Relaxed structures from a DFT study of an O vacancy near the interface of amorphous HfO2 on amorphous InGaZn4O7

They can include metastable forms and reference structures, such as a clean host or a free molecule. Learned potentials proposed many of the starting structures, and made any amorphous part.

A periodic cell (Ga22Hf80In22O313Zn88, charge +2), relaxed in HSE06:
525
Lattice="11 11 0 -11 11 0 0 0 26.5684" pbc="T T T"
O -6.58 8.554 0.031
O 4.416 8.633 0.006
O -0.057 7.109 0.53
O 2.971 17.399 0.55
O -0.041 18.092 0.543
O 2.95 6.486 0.631
In 1.498 13.55 0.822
In 1.462 2.527 0.861
O -4.236 8.96 0.911
O 6.772 8.98 0.888
O -1.272 9.501 0.886
O -1.279 20.476 0.909
Zn 0.136 21.8 1.039
Zn -3.65 7.105 1.086
Zn 0.13 10.824 1.064
Zn -3.672 18.112 1.109
O 1.906 10.024 1.246
O -4.825 5.549 1.299
Zn -8.133 8.352 1.285
Zn 2.883 8.405 1.325
O -9.113 9.968 1.298
O -4.832 16.541 1.312
Zn -5.115 12.776 1.428
Zn 5.887 12.819 1.432
O 1.246 15.495 1.417
O 1.307 4.496 1.456
O -5.851 10.962 1.48
O 5.172 10.997 1.464
In -3.019 10.498 1.554
In 7.989 10.513 1.562
Zn 4.406 6.005 1.936
Zn 4.404 16.994 1.916
O -0.145 1.583 2.016
O -0.133 12.605 2.007
Zn -7.697 11.053 2.124
Zn 3.326 11.094 2.103
Zn -0.831 7.904 2.179
O -3.19 12.429 2.248
Zn -0.828 18.892 2.201
O 7.803 12.44 2.27
Zn -5.47 9.177 2.485
Zn 5.546 9.201 2.463
O -8.392 12.851 2.478
O 2.619 12.884 2.45
O -5.648 14.236 2.56
O 5.384 14.248 2.612
O -2.113 4.12 2.688
Zn -4.091 4.379 2.702
O -2.137 15.113 2.697
Zn -4.114 15.355 2.713
Ga -1.711 2.358 2.763
O -2.573 7.234 2.778
O -6.791 7.827 2.757
O 4.234 7.854 2.766
Ga -1.712 13.356 2.756
O -2.584 18.237 2.783
Zn 1.471 5.195 3.212
Zn 1.446 16.18 3.177
O 3.451 5.477 3.618
O -3.955 9.958 3.567
O 7.045 9.966 3.565
O 3.43 16.463 3.591
Zn 0.972 1.852 3.73
O 0.107 6.513 3.669
Zn 0.97 12.859 3.716
In -7.283 14.215 3.739
In 3.716 14.231 3.744
O 0.096 17.507 3.659
O -0.728 9.169 3.926
O -0.734 20.162 3.934
O -7.026 10.55 3.978
O 3.963 10.573 3.961
In -1.969 5.694 4.129
In -1.992 16.694 4.131
O 1.72 3.547 4.423
Zn -2.799 8.646 4.396
Zn 8.2 8.66 4.415
Zn -5.237 11.217 4.405
Zn 5.756 11.228 4.397
O 1.706 14.551 4.41
O -1.048 1.871 4.495
Ga 3.692 7.159 4.469
O -1.059 12.868 4.489
Ga 3.675 18.137 4.465
O -3.927 4.873 4.623
O 2.2 8.354 4.612
O -3.952 15.873 4.627
O 2.195 19.343 4.612
Zn -0.878 10.936 4.733
Zn 10.13 10.933 4.73
Ga 0.405 7.945 4.798
Ga 0.402 18.934 4.793
O -6.009 13.078 5.045
O -9.721 11.309 5.105
O 1.279 11.325 5.107
O 4.973 13.082 5.053
Ga -8.26 10.039 5.181
Ga 2.74 10.055 5.177
Zn -4.665 14.37 5.528
Zn 6.334 14.369 5.503
O -5.95 7.428 5.63
O -2.746 7.187 5.67
O 5.048 7.434 5.652
O -2.754 18.184 5.672
Zn 1.003 4.648 5.935
O -0.993 4.943 5.863
Zn 0.997 15.655 5.925
O -1.001 15.942 5.857
Zn -1.46 3.044 6.1
Zn -4.506 6.152 6.059
O -2.091 10.447 6.15
O 8.894 10.433 6.128
Zn -1.465 14.044 6.096
Zn -4.513 17.152 6.08
O 2.245 6.017 6.447
O -4.988 10.863 6.385
O 6.008 10.869 6.373
O 2.265 17.019 6.413
O 0.032 7.934 6.589
O 0.038 18.92 6.582
Ga 1.178 1.333 6.671
Ga 1.175 12.334 6.682
O 7.747 13.426 6.744
Zn -5.648 8.99 6.757
Zn 5.349 9.005 6.761
Zn -6.344 12.301 6.786
Zn 4.647 12.299 6.789
O -3.255 13.426 6.758
O 0.426 2.965 6.939
O -7.655 9.577 6.883
O 3.346 9.609 6.882
O 0.418 13.964 6.934
O -5.655 15.535 6.924
O 5.36 15.546 6.907
Ga -3.326 11.518 6.97
Ga 7.673 11.518 6.954
In -1.557 6.55 7.319
In -1.562 17.55 7.323
Zn -0.844 9.562 7.393
O -8.159 12.159 7.438
Zn -0.842 20.556 7.368
Zn 3.667 5.266 7.525
O 2.835 12.174 7.46
Zn 3.676 16.265 7.507
Zn 1.891 18.541 7.641
O 0.14 0.252 7.739
Zn 1.853 7.514 7.686
O 0.164 11.244 7.77
O -3.348 5.51 8.011
O -3.37 16.513 8.014
O -4.664 8.337 8.36
O 6.334 8.34 8.356
In 6.582 14.66 8.432
Ga -8.339 10.443 8.477
Ga 2.655 10.442 8.488
O -5.761 13.018 8.522
O 5.248 13.027 8.511
In -4.433 14.66 8.452
Zn 0.643 3.895 8.73
O -0.288 5.614 8.741
Zn 0.641 14.886 8.727
O -0.324 16.577 8.74
O -1.613 8.395 8.801
O -3.304 11.255 8.779
O 7.691 11.259 8.762
O -1.617 19.384 8.762
O 3.49 6.872 8.911
O 1.486 9.034 8.887
O 2.604 15.13 8.942
O 3.502 17.878 8.895
O 1.482 20.044 8.851
O 2.6 4.13 8.969
Zn -7.686 13.338 9.23
Zn 3.318 13.34 9.23
Zn 4.62 8.35 9.448
Ga 0.251 0.912 9.462
Zn -6.374 8.354 9.458
Ga 0.264 11.912 9.493
In -4.267 6.463 9.596
O -6.807 10.246 9.62
O 4.196 10.243 9.622
Zn -5.253 11.522 9.624
Zn 5.741 11.534 9.622
In -4.261 17.455 9.619
O -0.303 2.585 9.818
In -3.293 9.343 9.843
In 7.702 9.342 9.805
O -0.28 13.586 9.845
O -8.953 11.742 9.85
O 2.058 11.73 9.879
O -5.641 15.899 10.078
O 5.365 15.901 10.053
In -0.068 8.947 10.325
In -0.066 19.931 10.288
O 10.123 10.86 10.401
O -3.644 14.11 10.426
O 7.372 14.122 10.417
In 3.316 5.503 10.5
Ga -0.732 5.935 10.468
O -0.863 10.879 10.457
Zn -2.751 12.34 10.469
Zn 8.251 12.35 10.451
In 3.315 16.493 10.473
Ga -0.73 16.918 10.472
O 6.051 7.985 10.847
O -2.58 6.134 10.883
O -4.919 7.997 10.857
O -2.576 17.118 10.898
O 0.489 7.137 11.148
O -4.104 10.967 11.121
O 6.904 10.976 11.104
O -6.95 13.101 11.074
O 4.08 13.094 11.057
O 0.504 18.127 11.09
Zn -5.438 14.337 11.399
Zn 5.577 14.352 11.375
In -7.672 10.984 11.544
O -2.083 19.861 11.5
Zn -2.584 4.274 11.639
O -2.056 8.898 11.559
In 3.351 10.976 11.558
Zn -2.578 15.261 11.634
O -0.592 4.567 11.711
O -0.583 15.556 11.728
Zn -0.245 2.64 11.773
Zn -0.236 13.627 11.805
O -9.394 9.802 11.951
O 1.603 9.826 12.014
O 2.269 4.649 12.124
O 3.686 6.927 12.13
O 2.309 15.601 12.101
O 3.718 17.912 12.094
Zn 2.032 7.967 12.235
Zn 2.046 18.949 12.183
Zn -1.569 10.636 12.331
Zn 9.428 10.606 12.252
O -1.934 12.611 12.319
O 9.088 12.591 12.306
Zn -8.289 13.704 12.398
Zn 2.758 13.671 12.42
Zn -2.703 7.375 12.533
Ga 5.175 7.949 12.529
Ga -5.821 7.951 12.539
O -6.284 9.731 12.626
O 4.737 9.731 12.63
Zn -2.673 18.375 12.569
O 1.004 1.834 12.975
Zn -4.63 10.78 12.981
Zn 6.407 10.788 12.962
O 1.03 12.843 13.014
Zn 0.546 5.513 13.065
Zn 0.54 16.454 13.089
O -5.9 15.04 13.194
O 5.178 15.027 13.193
O -4.456 7.076 13.443
O 6.527 7.061 13.437
O -7.333 11.927 13.471
O 3.788 11.96 13.461
O -2.809 4.112 13.578
O -2.849 15.112 13.562
Zn 3.498 16.118 13.619
Zn 3.448 5.138 13.681
Zn -9.956 10.84 13.698
Zn 1.061 10.875 13.733
O -4.542 12.648 13.724
O 6.58 12.617 13.809
O 1.401 18.105 13.793
O -1.454 6.675 13.882
O 1.322 7.225 13.893
Ga -2.806 13.28 13.857
Ga 8.305 13.271 13.882
Zn -4.531 16.111 13.949
O -1.45 17.63 13.925
O -0.797 20.94 13.888
Zn -4.491 5.122 14.013
O -0.835 10.075 14.049
O 7.188 9.589 14.325
O 2.919 3.215 14.409
Zn -0.382 8.193 14.372
O -3.796 9.657 14.396
O 2.97 14.188 14.43
Zn -0.244 19.086 14.402
O -0.052 4.281 14.597
Zn -6.985 10.248 14.605
Zn 4.148 10.299 14.622
O -0.097 15.235 14.642
Hf -6.257 13.236 14.679
Hf 4.845 13.266 14.676
O -6.444 8.238 14.822
O 4.47 8.228 14.826
O -8.866 9.668 14.907
Hf 1.096 2.666 14.969
O 2.266 9.845 14.966
Hf 1.135 13.704 15.007
O -1.791 12.548 15.186
O 9.379 12.57 15.202
Hf -1.692 5.24 15.312
Hf 8.797 10.263 15.417
Hf -1.753 16.206 15.366
O 3.181 16.771 15.43
O 3.034 5.828 15.488
Hf 2.569 7.82 15.453
Hf -4.475 7.916 15.528
Hf 6.542 7.869 15.526
Hf -2.287 10.445 15.539
Hf 2.576 18.697 15.45
O -3.656 5.983 15.628
O -9.996 11.835 15.61
O 0.884 11.866 15.641
O -3.742 16.899 15.602
O -6.425 11.695 16.038
O 5.175 14.808 16.049
O 4.806 11.742 16.051
O -5.942 14.776 16.061
O -2.498 19.291 16.139
O -2.78 3.784 16.239
O 0.494 8.444 16.186
O -2.296 8.505 16.206
O -2.909 14.716 16.238
O 0.669 18.747 16.214
O -3.785 11.625 16.358
O 7.593 11.46 16.532
O -0.667 20.863 16.597
O 1.783 3.324 16.794
O 1.833 14.467 16.78
Hf -9.653 10.297 16.913
Hf 1.405 10.384 16.93
O -5.573 6.585 17.011
O 5.402 6.606 17.009
O -5.049 9.138 17.044
O 5.904 9.127 17.016
Hf 3.329 4.645 17.129
O -1.033 5.989 17.086
Hf 3.498 15.686 17.127
O -8.088 8.802 17.209
Hf -2.446 12.96 17.229
Hf 8.767 13.067 17.228
O -1.187 16.853 17.217
O 2.86 8.831 17.268
Hf -4.468 15.792 17.333
Hf -4.341 4.752 17.369
O -1.346 11.077 17.389
Hf -0.826 7.9 17.596
Hf -5.283 11.133 17.621
Hf -0.801 18.924 17.559
Hf 5.906 11.092 17.664
O -0.752 3.484 18.084
O -8.999 11.727 18.102
O 1.903 11.867 18.101
O -0.844 13.96 18.051
O -0.794 1.004 18.245
Hf -6.485 7.95 18.172
Hf 4.508 7.968 18.182
O 2.972 6.267 18.317
O 3.056 17.288 18.304
O 7.324 13.912 18.361
Hf 0.935 2.31 18.51
O -6.123 15.309 18.478
O 5.004 15.321 18.526
O 0.267 9.529 18.576
Hf 1.079 13.588 18.562
O -3.473 14.254 18.563
O -3.244 5.886 18.73
O 0.325 20.481 18.678
O -3.384 16.932 18.765
O -2.238 8.641 18.895
O 4.751 9.922 18.947
O -3.441 11.596 18.85
O -2.215 19.655 18.91
O -6.281 9.9 18.959
O 7.562 11.316 18.987
O -5.927 12.538 19.145
O 2.559 14.867 19.102
Hf -1.752 15.722 19.13
O 2.342 3.832 19.166
Hf -1.467 5.008 19.236
O 5.158 12.505 19.222
O 0.347 6.996 19.277
O 0.496 18.067 19.314
Hf -1.66 10.572 19.498
Hf 9.426 10.586 19.553
O -5.345 7.437 19.818
O 5.621 7.44 19.811
O 0.148 15.378 20.03
Hf 1.852 16.722 20.005
Hf 1.865 5.701 20.085
Hf -6.792 14.248 20.06
Hf 4.296 14.238 20.096
Hf -3.288 18.563 20.199
Hf -3.319 7.658 20.275
Hf 1.082 8.811 20.317
Hf 7.264 12.974 20.333
O -2.316 3.634 20.431
O 0.804 12.851 20.424
Hf 1.121 19.791 20.384
O 0.671 2.018 20.521
Hf -6.623 11.003 20.541
Hf -3.704 13.055 20.453
O -8.56 10.344 20.614
O 2.449 10.309 20.569
Hf 4.417 10.976 20.569
O -1.811 12.274 20.622
O 0.002 4.729 20.674
O 2.74 7.581 20.662
O -2.309 14.694 20.734
O 2.787 18.567 20.709
O 9.042 12.123 20.826
O -1.87 17.316 20.818
O -1.986 6.4 20.949
O -0.129 10.324 20.999
O 5.972 14.43 21.119
O -5.092 14.496 21.068
O -0.081 21.366 21.06
O 3.543 4.989 21.172
O -2.649 9.582 21.169
O -7.621 12.697 21.193
O 3.43 12.665 21.233
O 3.52 15.932 21.219
O 8.415 9.48 21.282
O -4.779 11.493 21.328
O 6.237 11.492 21.415
Hf -0.654 13.797 21.501
Hf -0.936 2.713 21.596
Hf -6.272 7.397 21.663
Hf 4.697 7.37 21.654
O 4.8 9.424 21.859
O -6.261 9.464 21.867
Hf -9.381 11.745 21.863
Hf 1.666 11.694 21.884
O 0.023 8.009 22.017
O 6.774 7.873 22.093
O -4.238 8.017 22.13
O -0.002 19.01 22.058
O 1.264 16.861 22.207
O 1.419 5.93 22.327
Hf -0.763 5.92 22.505
O -5.167 5.899 22.577
Hf 6.737 9.939 22.581
O 5.623 5.87 22.686
Hf -4.406 10.046 22.688
O -3.415 13.371 22.676
O 7.859 13.517 22.665
O 1.495 14.102 22.739
Hf -1.007 17.146 22.658
Hf -1.079 9.865 22.816
Hf -1.013 20.831 22.841
O -0.148 1.156 22.943
O 1.74 3.192 22.949
O -0.169 12.142 22.864
O 1.664 9.768 23.046
Hf -4.508 15.057 22.983
O -0.779 15.123 23.046
Hf 6.519 15.064 23.002
Hf 2.939 4.637 23.12
O -9.431 9.705 23.052
Hf 2.753 15.534 23.05
O -0.663 3.964 23.17
O 3.623 18.329 23.343
O 3.59 7.378 23.377
Hf 1.574 7.738 23.425
O -2.863 16.479 23.423
Hf 1.601 18.646 23.413
O -2.699 5.448 23.482
O -2.699 10.849 23.521
O 8.33 10.789 23.565
O -6.396 14.448 23.631
O 4.527 14.507 23.576
O -2.079 8.213 23.698
O -2.017 19.02 23.654
O -8.643 11.952 23.815
O 2.327 12.023 23.855
Hf -3.844 7.084 24.054
Hf 7.055 7.08 24.117
O -5.273 11.539 24.192
O 5.74 11.704 24.274
O 6.196 8.953 24.422
Hf 0.552 2.442 24.515
O -0.008 6.73 24.453
O -4.884 8.878 24.464
Hf 0.509 13.379 24.499
O 0.015 17.727 24.522
Hf -3.295 12.469 24.61
Hf 7.78 12.462 24.598
O -0.228 9.715 24.727
O 2.417 16.691 24.702
O 2.48 5.643 24.832
Zn -1.86 15.074 24.821
O -0.272 20.683 24.791
Zn -1.86 4.107 24.87
Hf -6.953 12.854 24.861
Hf 4.088 12.91 24.859
O -1.466 13.065 25
O 7.147 14.511 24.962
O -3.793 14.56 24.964
O -1.447 2.114 25.084
Hf -9.163 10.385 25.053
Hf 1.867 10.418 25.088
O -5.351 6.075 25.188
O 5.602 6.117 25.274
O 2.096 8.375 25.292
O 2.143 19.354 25.255
Hf -7.055 7.088 25.398
Hf 3.893 7.13 25.445
O 2.352 13.997 25.5
O 2.413 2.886 25.607
Hf -1.114 8.112 25.619
O -0.035 15.098 25.641
O 0.008 4.102 25.723
O -7.316 10.992 25.74
O 3.697 11.048 25.739
Hf -1.127 19.087 25.677
O -2.797 7.071 25.883
O -2.828 18.061 25.895
O 0.814 0.89 26.048
Hf -5.425 10.145 26.03
Hf 5.602 10.212 26.01
O 0.814 11.922 26.056
O -3.705 11.336 26.272
O 7.332 11.37 26.285
O -5.848 13.567 26.344
Zn -5.061 15.375 26.274
Zn 5.924 15.396 26.26
Hf 1.088 16.632 26.314
Hf 1.096 5.646 26.377
O 5.022 13.66 26.424
